Relaxed surfaces of NaScO2 (R-3m)

Miller indices refer to the conventional cell with roughly a = 3.2 Å, c = 16.3 Å. A slab's termination, or an adsorbate's site, needn't be the most stable one. Unless it was free, the lattice is the bulk crystal's, which may come from another functional.

A (10-14) slab (7 Na, 14 O and 7 Sc atoms), relaxed in r2SCAN:
28
Lattice="3.1565 0 0 0 6.5113 0 0 0 28.7656" pbc="T T F"
Na 1.578 1.934 7.473
O 0 3.796 7.5
O 0 0.065 7.729
Sc 1.578 5.097 7.704
O 1.578 5.28 9.728
Sc 0 0.235 9.825
Na 0 3.434 9.867
O 1.578 1.627 9.987
O 0 0.305 11.973
Sc 1.578 1.721 12.122
Na 1.578 4.986 12.112
O 0 3.15 12.257
O 1.578 1.829 14.246
Na 0 0 14.383
Sc 0 3.256 14.383
O 1.578 4.682 14.519
O 0 3.362 16.509
Sc 1.578 4.79 16.644
Na 1.578 1.525 16.654
O 0 6.207 16.793
O 1.578 4.884 18.779
Na 0 3.077 18.899
Sc 0 6.277 18.941
O 1.578 1.232 19.037
O 0 6.446 21.037
Sc 1.578 1.414 21.061
O 0 2.716 21.266
Na 1.578 4.578 21.293

A (10-17) slab (14 Na, 28 O and 14 Sc atoms), relaxed in r2SCAN:
56
Lattice="6.313 0 0 -1.5782 8.3544 0 0 0 27.2582" pbc="T T F"
Na 4.736 7.984 7.427
O -0.046 6.516 8.111
O 3.203 6.517 8.11
Sc 4.736 5.107 8.539
Sc 1.579 5.185 8.454
O 0.018 3.811 8.646
O 3.138 3.824 8.664
Na 4.702 2.128 9.209
Na 1.605 2.154 9.207
O -0.001 0.377 9.743
O 3.158 0.385 9.861
Sc 0.015 7.346 10.035
Sc 3.142 7.343 10.037
O 1.577 5.912 10.354
O 4.737 5.9 10.405
Na 0.015 4.173 11.028
Na 3.142 4.177 11.033
O 1.575 2.454 11.617
O 4.738 2.456 11.61
Sc 0 1.048 11.849
Sc 3.156 1.039 11.86
O -0.01 7.996 12.089
O 3.167 7.994 12.092
Na 1.575 6.276 12.742
Na 4.738 6.278 12.739
O 0.004 4.543 13.392
O 3.153 4.537 13.374
Sc 1.579 3.124 13.635
Sc 4.734 3.131 13.623
O -0.004 1.712 13.866
O 3.16 1.717 13.884
Na -0.004 8.332 14.52
Na 3.16 8.334 14.517
O 1.568 6.615 15.166
O 4.745 6.613 15.169
Sc 0 5.207 15.409
Sc 3.157 5.215 15.398
O 1.575 3.799 15.649
O 4.738 3.8 15.641
Na -0.015 2.082 16.23
Na 3.17 2.078 16.225
O 4.736 0.343 16.904
O 1.576 0.355 16.853
Sc 1.592 7.266 17.221
Sc 4.72 7.263 17.223
O 3.155 5.87 17.397
O 0.001 5.877 17.515
Na 1.611 4.127 18.049
Na 4.708 4.101 18.051
O -0.018 2.444 18.613
O 3.174 2.43 18.594
Sc 1.577 1.148 18.719
Sc 4.734 1.07 18.805
O 1.532 8.093 19.148
O 4.78 8.093 19.148
Na -0.001 6.625 19.832
